Relaxed structures: Pm-3m Ti3AlN(100) on Fm-3m MgO(100)

5 cells of Ti3AlN(100) on 10 of MgO(100), with [02-1] along [01-2]; the film is strained by +1.8% and +1.8% in the plane and −1.7% along its normal. The learned potential PET-MAD placed the film on the substrate, for up to three pairs of terminations. DFT then relaxed up to 6 Å on each side of the interface, with the rest of the substrate held and the rest of the film rigid, and the same atoms of each slab alone.

The interface (15 Al, 90 Mg, 15 N, 90 O and 45 Ti atoms), relaxed in r2SCAN+rVV10:
255
Lattice="2.9591 8.8772 0 -8.8772 2.9591 0 0 0 43.2" pbc="T T F"
O -4.441 1.479 6.924
O -1.482 1.479 6.924
Mg -5.921 2.959 6.94
Mg -2.962 2.959 6.94
Mg -0.003 2.959 6.94
O -7.4 4.438 6.924
O -4.441 4.438 6.924
O -1.482 4.438 6.924
O 1.477 4.438 6.924
Mg -5.921 5.918 6.94
Mg -2.962 5.918 6.94
Mg -0.003 5.918 6.94
O -4.441 7.397 6.924
O -1.482 7.397 6.924
O 1.477 7.397 6.924
Mg -5.921 8.877 6.94
Mg -2.962 8.877 6.94
Mg -0.003 8.877 6.94
Mg 2.956 8.877 6.94
O -4.441 10.357 6.924
Mg -4.441 1.479 9.028
Mg -1.482 1.479 9.028
O -5.921 2.959 9.047
O -2.962 2.959 9.047
O -0.003 2.958 9.047
Mg -7.4 4.439 9.028
Mg -4.441 4.439 9.028
Mg -1.482 4.439 9.028
Mg 1.477 4.439 9.028
O -5.921 5.918 9.047
O -2.962 5.918 9.047
O -0.003 5.918 9.047
Mg -4.441 7.397 9.028
Mg -1.482 7.397 9.028
Mg 1.477 7.397 9.028
O -5.921 8.877 9.047
O -2.962 8.877 9.047
O -0.003 8.877 9.047
O 2.956 8.877 9.047
Mg -4.441 10.357 9.028
O -1.481 1.479 11.14
Mg -5.92 2.959 11.123
Mg -2.961 2.959 11.123
Mg -0.002 2.959 11.123
O -7.399 4.438 11.14
O -4.44 4.438 11.14
O -1.481 4.438 11.14
O 1.478 4.438 11.14
Mg -5.92 5.918 11.123
Mg -2.961 5.918 11.123
Mg -0.002 5.918 11.123
O -4.44 7.397 11.14
O -1.481 7.397 11.14
O 1.478 7.397 11.14
Mg -5.92 8.877 11.123
Mg -2.961 8.877 11.123
Mg -0.002 8.877 11.123
Mg 2.957 8.877 11.123
O -4.44 10.356 11.14
O -1.481 10.356 11.14
O 0 0 13.223
Mg -4.439 1.48 13.223
Mg -1.48 1.48 13.223
O -5.918 2.959 13.223
O -2.959 2.959 13.223
O 0 2.959 13.223
Mg -7.398 4.439 13.223
Mg -4.439 4.439 13.223
Mg -1.48 4.439 13.223
Mg 1.48 4.439 13.223
O -5.918 5.918 13.223
O -2.959 5.918 13.223
O 0 5.918 13.223
Mg -4.439 7.398 13.223
Mg -1.479 7.398 13.223
Mg 1.48 7.398 13.223
O -5.918 8.877 13.223
O -2.959 8.877 13.223
O 0 8.877 13.223
Mg -4.439 10.357 13.223
Mg 0 0 15.315
O -4.439 1.48 15.315
O -1.48 1.48 15.315
Mg -5.918 2.959 15.315
Mg -2.959 2.959 15.315
Mg 0 2.959 15.315
O -7.398 4.439 15.315
O -4.439 4.439 15.315
O -1.48 4.439 15.315
O 1.48 4.439 15.315
Mg -5.918 5.918 15.315
Mg -2.959 5.918 15.315
Mg 0 5.918 15.315
O -4.439 7.398 15.315
O -1.479 7.398 15.315
O 1.48 7.398 15.315
Mg -5.918 8.877 15.315
Mg -2.959 8.877 15.315
Mg 0 8.877 15.315
O -4.439 10.357 15.315
O 0 0 17.408
Mg -4.439 1.479 17.408
Mg -1.48 1.48 17.408
O -5.918 2.959 17.408
O -2.959 2.959 17.408
O 0 2.959 17.408
Mg -7.398 4.439 17.408
Mg -4.439 4.439 17.408
Mg -1.48 4.439 17.408
Mg 1.48 4.439 17.408
O -5.918 5.918 17.408
O -2.959 5.918 17.408
O 0 5.918 17.408
Mg -4.439 7.398 17.408
Mg -1.479 7.398 17.408
Mg 1.48 7.398 17.408
O -5.918 8.877 17.408
O -2.959 8.877 17.408
O 0 8.877 17.408
Mg -4.439 10.357 17.408
O -1.478 1.47 19.503
Mg -5.925 2.954 19.509
Mg -2.968 2.956 19.495
Mg 0.003 2.96 19.504
O -7.401 4.438 19.5
O -4.451 4.448 19.5
O -1.473 4.441 19.499
O 1.479 4.443 19.514
Mg -5.923 5.925 19.511
Mg -2.964 5.926 19.503
Mg 0.005 5.922 19.507
O -4.449 7.402 19.516
O -1.475 7.398 19.502
O 1.485 7.397 19.515
Mg -5.918 8.876 19.518
Mg -2.963 8.877 19.515
Mg -0.002 8.87 19.509
O -1.486 10.348 19.504
O -4.443 10.351 19.52
Mg -5.915 11.83 19.509
O -2.978 2.948 21.535
Mg -4.44 1.484 21.605
Mg -1.5 1.487 21.585
O -8.87 2.961 21.629
O -5.949 2.975 21.602
O 0.031 2.951 21.604
Mg -7.402 4.439 21.575
Mg -4.433 4.44 21.589
Mg -1.507 4.427 21.571
Mg 1.474 4.441 21.63
O -5.958 5.92 21.649
O -2.956 5.945 21.574
O 0.019 5.942 21.626
Mg -4.438 7.403 21.634
Mg -1.488 7.396 21.598
Mg 1.502 7.397 21.619
O 0 8.832 21.637
O -2.941 8.869 21.625
O -5.939 8.872 21.656
Mg -4.437 10.341 21.655
O -1.524 4.428 23.55
O -1.511 1.502 23.584
O -4.428 4.433 23.604
Mg -0.022 0.068 23.719
O -4.441 1.504 23.664
Mg -5.875 2.955 23.691
Mg -2.969 2.963 23.702
Mg -0.101 2.968 23.706
Mg -2.997 5.882 23.705
Mg -0.075 5.893 23.669
O -4.423 7.386 23.688
O -4.417 10.359 23.734
Mg -5.882 5.879 23.769
Mg -5.834 8.812 23.846
Mg -2.902 8.903 23.784
Mg -0.002 8.931 23.754
O -7.41 4.406 23.947
O 1.373 4.457 23.858
O -1.462 7.345 23.872
O 1.587 7.423 23.906
Ti 0.923 4.703 26.003
Ti 1.858 7.437 25.959
Ti -7.494 4.32 26.061
Ti -1.286 7.017 26.106
N -0.729 0.675 26.188
N -6.026 8.46 26.16
N -5.377 4.305 26.302
N -1.214 4.851 26.322
N -1.907 9.014 26.274
Ti -5.088 2.175 26.617
Ti -4.042 8.705 26.641
Ti -1.07 2.733 26.667
Ti -3.322 4.575 26.654
Ti 0.17 9.416 26.748
Ti -5.595 6.372 26.751
Ti -0.544 0.553 28.313
Al -7.789 6.05 28.334
Ti -6.213 8.564 28.322
Ti -5.568 4.252 28.401
Ti -1.106 4.988 28.368
Al -3.557 6.646 28.413
Al 0.478 7.3 28.382
Ti -1.862 8.896 28.39
Al -4.212 10.771 28.357
Al -3.091 2.556 28.477
N -0.682 0.741 30.326
Ti -0.925 2.81 30.309
Ti -3.333 4.614 30.325
Ti -5.772 6.369 30.318
N -5.993 8.443 30.331
Ti -3.934 8.7 30.33
Ti -5.153 2.216 30.371
Ti -7.491 3.966 30.443
N -5.408 4.306 30.382
N -1.255 4.874 30.362
N -1.865 9.031 30.383
Ti 0.22 9.31 30.361
Ti 0.812 5.205 30.458
Ti -1.526 6.955 30.453
Ti -6.298 10.507 30.457
Ti -0.672 0.743 32.388
Al -3.041 2.518 32.37
Ti -5.407 4.294 32.388
Ti -1.264 4.886 32.388
Al -7.776 6.069 32.37
Al -3.633 6.661 32.37
Al 0.51 7.253 32.37
Ti -5.998 8.437 32.388
Ti -1.856 9.029 32.388
Al -4.225 10.803 32.37
N -0.676 0.742 34.407
Ti -5.111 2.223 34.377
Ti -0.969 2.814 34.377
Ti -7.483 3.995 34.378
N -5.41 4.293 34.407
Ti -3.34 4.586 34.378
N -1.268 4.885 34.407
Ti 0.803 5.178 34.378
Ti -5.703 6.365 34.377
Ti -1.56 6.957 34.377
N -6.002 8.436 34.407
Ti -3.932 8.729 34.378
N -1.859 9.028 34.407
Ti 0.211 9.321 34.378
Ti -6.295 10.508 34.377
Al -3.04 2.518 36.291
Al -7.775 6.069 36.291
Al -3.632 6.661 36.291
Al 0.511 7.253 36.291
Al -4.224 10.804 36.291
Ti -0.674 0.739 36.37
Ti -5.408 4.29 36.37
Ti -1.266 4.882 36.37
Ti -6 8.433 36.37
Ti -1.857 9.025 36.37

The strained slab of Pm-3m Ti3AlN(100) alone (15 Al, 15 N and 45 Ti atoms), relaxed in r2SCAN+rVV10:
75
Lattice="2.9591 8.8772 0 -8.8772 2.9591 0 0 0 24" pbc="T T F"
N -0.721 0.742 6.924
N -5.455 4.293 6.924
N -1.313 4.885 6.924
N -6.047 8.436 6.924
N -1.905 9.028 6.924
Ti -5.16 2.222 7.248
Ti -1.018 2.814 7.248
Ti -7.528 3.998 7.249
Ti -3.385 4.59 7.249
Ti 0.758 5.182 7.249
Ti -5.752 6.364 7.248
Ti -1.609 6.956 7.248
Ti -3.977 8.733 7.249
Ti 0.166 9.325 7.249
Ti -6.344 10.507 7.248
Ti -0.722 0.743 9.074
Al -3.089 2.518 9.058
Ti -5.456 4.294 9.074
Ti -1.314 4.886 9.074
Al -7.823 6.069 9.058
Al -3.681 6.661 9.058
Al 0.462 7.253 9.058
Ti -6.048 8.437 9.074
Ti -1.905 9.028 9.074
Al -4.272 10.804 9.058
N -0.722 0.745 11.072
Ti -5.16 2.224 11.09
Ti -1.017 2.816 11.09
Ti -7.527 3.997 11.09
N -5.457 4.296 11.072
Ti -3.385 4.588 11.09
N -1.314 4.887 11.072
Ti 0.758 5.18 11.09
Ti -5.751 6.367 11.09
Ti -1.609 6.958 11.09
N -6.048 8.438 11.072
Ti -3.976 8.731 11.09
N -1.906 9.03 11.072
Ti 0.166 9.323 11.09
Ti -6.343 10.509 11.09
Ti -0.72 0.743 13.094
Al -3.089 2.518 13.076
Ti -5.455 4.294 13.094
Ti -1.312 4.886 13.094
Al -7.823 6.069 13.076
Al -3.681 6.66 13.076
Al 0.462 7.252 13.076
Ti -6.046 8.437 13.094
Ti -1.904 9.028 13.094
Al -4.272 10.803 13.076
N -0.724 0.742 15.113
Ti -5.159 2.222 15.082
Ti -1.016 2.814 15.082
Ti -7.53 3.994 15.084
N -5.458 4.293 15.113
Ti -3.388 4.586 15.084
N -1.315 4.885 15.113
Ti 0.755 5.178 15.084
Ti -5.751 6.365 15.082
Ti -1.608 6.957 15.082
N -6.05 8.436 15.113
Ti -3.98 8.729 15.084
N -1.907 9.027 15.113
Ti 0.163 9.32 15.084
Ti -6.343 10.508 15.082
Al -3.088 2.518 16.996
Al -7.822 6.069 16.996
Al -3.68 6.661 16.996
Al 0.463 7.252 16.996
Al -4.271 10.803 16.996
Ti -0.722 0.739 17.076
Ti -5.456 4.29 17.076
Ti -1.313 4.881 17.076
Ti -6.048 8.432 17.076
Ti -1.905 9.024 17.076

The interface (15 Al, 90 Mg, 15 N, 90 O and 45 Ti atoms), relaxed in r2SCAN+rVV10:
255
Lattice="2.9591 8.8772 0 -8.8772 2.9591 0 0 0 43.2" pbc="T T F"
O -4.441 1.479 6.831
O -1.482 1.479 6.831
Mg -5.921 2.959 6.847
Mg -2.962 2.959 6.847
Mg -0.003 2.959 6.847
O -7.4 4.438 6.831
O -4.441 4.438 6.831
O -1.482 4.438 6.831
O 1.477 4.438 6.831
Mg -5.921 5.918 6.847
Mg -2.962 5.918 6.847
Mg -0.003 5.918 6.847
O -4.441 7.397 6.831
O -1.482 7.397 6.831
O 1.477 7.397 6.831
Mg -5.921 8.877 6.847
Mg -2.962 8.877 6.847
Mg -0.003 8.877 6.847
Mg 2.956 8.877 6.847
O -4.441 10.357 6.831
Mg -4.441 1.479 8.935
Mg -1.482 1.479 8.935
Mg -7.4 4.439 8.935
Mg -4.441 4.439 8.935
Mg -1.482 4.439 8.935
Mg 1.477 4.439 8.935
Mg -4.441 7.397 8.935
Mg -1.482 7.397 8.935
Mg 1.477 7.397 8.935
Mg -4.441 10.357 8.935
O -5.921 2.959 8.954
O -2.962 2.959 8.954
O -0.003 2.958 8.954
O -5.921 5.918 8.954
O -2.962 5.918 8.954
O -0.003 5.918 8.954
O -5.921 8.877 8.954
O -2.962 8.877 8.954
O -0.003 8.877 8.954
O 2.956 8.877 8.954
O -1.481 1.479 11.047
Mg -5.92 2.959 11.03
Mg -2.961 2.959 11.03
Mg -0.002 2.959 11.03
O -7.399 4.438 11.047
O -4.44 4.438 11.047
O -1.481 4.438 11.047
O 1.478 4.438 11.047
Mg -5.92 5.918 11.03
Mg -2.961 5.918 11.03
Mg -0.002 5.918 11.03
O -4.44 7.397 11.047
O -1.481 7.397 11.047
O 1.478 7.397 11.047
Mg -5.92 8.877 11.03
Mg -2.961 8.877 11.03
Mg -0.002 8.877 11.03
Mg 2.957 8.877 11.03
O -4.44 10.356 11.047
O -1.481 10.356 11.047
O 0 0 13.13
Mg -4.439 1.48 13.13
Mg -1.48 1.48 13.13
O -5.918 2.959 13.13
O -2.959 2.959 13.13
O 0 2.959 13.13
Mg -7.398 4.439 13.13
Mg -4.439 4.439 13.13
Mg -1.48 4.439 13.13
Mg 1.48 4.439 13.13
O -5.918 5.918 13.13
O -2.959 5.918 13.13
O 0 5.918 13.13
Mg -4.439 7.398 13.13
Mg -1.479 7.398 13.13
Mg 1.48 7.398 13.13
O -5.918 8.877 13.13
O -2.959 8.877 13.13
O 0 8.877 13.13
Mg -4.439 10.357 13.13
Mg 0 0 15.223
O -4.439 1.48 15.223
O -1.48 1.48 15.223
Mg -5.918 2.959 15.223
Mg -2.959 2.959 15.223
Mg 0 2.959 15.223
O -7.398 4.439 15.223
O -4.439 4.439 15.223
O -1.48 4.439 15.223
O 1.48 4.439 15.223
Mg -5.918 5.918 15.223
Mg -2.959 5.918 15.223
Mg 0 5.918 15.223
O -4.439 7.398 15.223
O -1.479 7.398 15.223
O 1.48 7.398 15.223
Mg -5.918 8.877 15.223
Mg -2.959 8.877 15.223
Mg 0 8.877 15.223
O -4.439 10.357 15.223
O 0 0 17.315
Mg -4.439 1.479 17.315
Mg -1.48 1.48 17.315
O -5.918 2.959 17.315
O -2.959 2.959 17.315
O 0 2.959 17.315
Mg -7.398 4.439 17.315
Mg -4.439 4.439 17.315
Mg -1.48 4.439 17.315
Mg 1.48 4.439 17.315
O -5.918 5.918 17.315
O -2.959 5.918 17.315
O 0 5.918 17.315
Mg -4.439 7.398 17.315
Mg -1.479 7.398 17.315
Mg 1.48 7.398 17.315
O -5.918 8.877 17.315
O -2.959 8.877 17.315
O 0 8.877 17.315
Mg -4.439 10.357 17.315
Mg 0 0.011 19.41
O -4.423 1.488 19.43
O -1.487 1.495 19.428
Mg -5.903 2.959 19.422
Mg -2.959 2.959 19.424
Mg -0.011 2.96 19.422
O -7.395 4.44 19.42
O -4.428 4.424 19.431
O -1.495 4.43 19.431
O 1.469 4.429 19.401
Mg -5.915 5.908 19.415
Mg -2.961 5.906 19.424
Mg -0.012 5.916 19.412
O -4.429 7.386 19.403
O -1.481 7.396 19.42
O 1.469 7.408 19.397
Mg -5.917 8.877 19.389
Mg -2.949 8.878 19.414
Mg -0.001 8.89 19.42
O -4.426 10.366 19.398
O -5.918 8.882 21.408
O -0.002 0.017 21.484
O -5.872 2.941 21.547
Mg -7.393 4.441 21.52
Mg 1.464 4.434 21.476
O -5.91 5.902 21.498
O -0.021 5.912 21.49
Mg -4.438 7.38 21.484
Mg -1.485 7.396 21.521
Mg 1.471 7.417 21.463
O -2.946 8.88 21.492
O 0.017 8.918 21.54
Mg -4.417 10.362 21.468
Mg -1.467 1.494 21.561
O -0.039 2.976 21.552
Mg -4.445 4.424 21.57
Mg -1.492 4.446 21.562
O -2.978 5.875 21.563
Mg -1.463 10.345 21.568
O -2.953 2.959 21.689
Mg -5.93 8.901 23.392
O -7.394 4.431 23.526
O 1.499 4.495 23.511
O -4.5 7.429 23.538
O -1.486 7.398 23.529
O 1.515 7.393 23.499
O -4.451 10.321 23.512
Mg -5.97 5.968 23.625
Mg 0.048 5.969 23.599
Mg -3.012 8.83 23.605
Mg -5.867 11.786 23.58
Mg -5.975 2.928 23.686
Mg 0.074 2.984 23.7
Mg -2.986 5.979 23.715
Mg 0.031 8.809 23.676
O -1.371 1.452 23.88
Mg -2.952 2.94 23.882
O -4.529 4.436 23.891
O -1.45 4.526 23.912
O -1.477 10.246 23.859
Ti -0.804 1.312 26.202
Ti -4.975 4.485 26.201
Ti -1.325 4.962 26.192
Ti -1.544 9.669 26.212
Al -7.64 6.327 26.421
Al -3.434 6.942 26.447
Al 0.658 7.548 26.368
Ti -5.811 8.539 26.378
Al -4.089 11.113 26.38
Al -2.904 2.861 26.706
N -0.537 1.054 28.199
N -5.273 4.579 28.203
N -1.125 5.184 28.203
N -1.692 9.327 28.203
Ti -7.351 4.277 28.275
Ti 0.937 5.535 28.267
Ti -5.581 6.641 28.301
Ti -1.412 7.255 28.284
N -5.847 8.73 28.278
Ti -3.757 9.036 28.275
Ti -6.122 10.823 28.253
Ti -4.988 2.523 28.389
Ti -0.789 3.127 28.392
Ti -3.193 4.919 28.428
Ti 0.37 9.593 28.351
Ti -0.492 1.01 30.255
Al -2.892 2.815 30.291
Ti -5.305 4.611 30.257
Ti -1.085 5.227 30.259
Al -7.627 6.375 30.283
Al -3.49 6.972 30.285
Al 0.663 7.554 30.279
Ti -5.86 8.764 30.272
Ti -1.727 9.299 30.256
Al -4.083 11.099 30.28
N -0.526 1.047 32.282
Ti -4.965 2.527 32.271
Ti -0.822 3.119 32.271
Ti -7.334 4.297 32.271
N -5.261 4.598 32.282
Ti -3.191 4.889 32.271
N -1.118 5.19 32.282
Ti 0.952 5.481 32.271
Ti -5.557 6.67 32.271
Ti -1.414 7.262 32.271
N -5.853 8.741 32.282
Ti -3.783 9.032 32.271
N -1.71 9.333 32.282
Ti 0.36 9.624 32.271
Ti -6.149 10.812 32.271
Ti -0.528 1.048 34.289
Al -2.893 2.822 34.296
Ti -5.263 4.598 34.289
Ti -1.12 5.19 34.289
Al -7.627 6.373 34.296
Al -3.485 6.965 34.296
Al 0.658 7.557 34.296
Ti -5.855 8.741 34.289
Ti -1.712 9.333 34.289
Al -4.077 11.108 34.296
Ti -4.966 2.523 36.114
Ti -0.824 3.115 36.114
Ti -7.334 4.301 36.116
Ti -3.191 4.892 36.116
Ti 0.951 5.484 36.116
Ti -5.558 6.666 36.114
Ti -1.416 7.258 36.114
Ti -3.783 9.035 36.116
Ti 0.36 9.627 36.116
Ti -6.15 10.809 36.114
N -0.525 1.044 36.441
N -5.259 4.595 36.441
N -1.117 5.186 36.441
N -5.851 8.737 36.441
N -1.708 9.329 36.441

The strained slab of Pm-3m Ti3AlN(100) alone (15 Al, 15 N and 45 Ti atoms), relaxed in r2SCAN+rVV10:
75
Lattice="2.9591 8.8772 0 -8.8772 2.9591 0 0 0 24" pbc="T T F"
Ti -0.518 1.037 6.912
Ti -5.253 4.588 6.912
Ti -1.11 5.18 6.912
Ti -5.844 8.73 6.912
Ti -1.702 9.322 6.912
Al -2.885 2.814 6.953
Al -7.62 6.364 6.953
Al -3.477 6.956 6.953
Al 0.666 7.548 6.953
Al -4.069 11.099 6.953
N -0.518 1.039 8.873
N -5.253 4.59 8.873
N -1.11 5.181 8.873
N -5.845 8.732 8.873
N -1.702 9.324 8.873
Ti -4.957 2.518 8.953
Ti -0.814 3.11 8.953
Ti -7.324 4.293 8.953
Ti -3.181 4.885 8.953
Ti 0.961 5.476 8.953
Ti -5.549 6.661 8.953
Ti -1.406 7.252 8.953
Ti -3.773 9.027 8.953
Ti 0.37 9.619 8.952
Ti -6.14 10.803 8.953
Ti -0.519 1.038 10.899
Al -2.885 2.814 10.912
Ti -5.253 4.589 10.899
Ti -1.11 5.181 10.899
Al -7.62 6.365 10.913
Al -3.477 6.957 10.913
Al 0.666 7.549 10.912
Ti -5.845 8.732 10.899
Ti -1.702 9.324 10.899
Al -4.069 11.1 10.913
N -0.518 1.041 12.918
Ti -4.957 2.521 12.907
Ti -0.814 3.113 12.907
Ti -7.325 4.291 12.907
N -5.253 4.592 12.918
Ti -3.183 4.883 12.907
N -1.11 5.184 12.918
Ti 0.96 5.475 12.907
Ti -5.548 6.663 12.907
Ti -1.406 7.255 12.907
N -5.844 8.735 12.918
Ti -3.774 9.026 12.907
N -1.702 9.326 12.918
Ti 0.368 9.617 12.907
Ti -6.14 10.806 12.907
Ti -0.52 1.041 14.925
Al -2.885 2.816 14.933
Ti -5.254 4.592 14.925
Ti -1.112 5.184 14.925
Al -7.619 6.367 14.933
Al -3.476 6.959 14.933
Al 0.666 7.55 14.933
Ti -5.846 8.735 14.925
Ti -1.703 9.327 14.925
Al -4.068 11.101 14.933
Ti -4.958 2.517 16.75
Ti -0.815 3.109 16.75
Ti -7.326 4.294 16.752
Ti -3.183 4.886 16.752
Ti 0.96 5.478 16.752
Ti -5.55 6.66 16.75
Ti -1.407 7.252 16.75
Ti -3.775 9.029 16.752
Ti 0.368 9.621 16.752
Ti -6.142 10.802 16.75
N -0.516 1.037 17.078
N -5.251 4.588 17.078
N -1.108 5.18 17.078
N -5.843 8.731 17.078
N -1.7 9.323 17.078
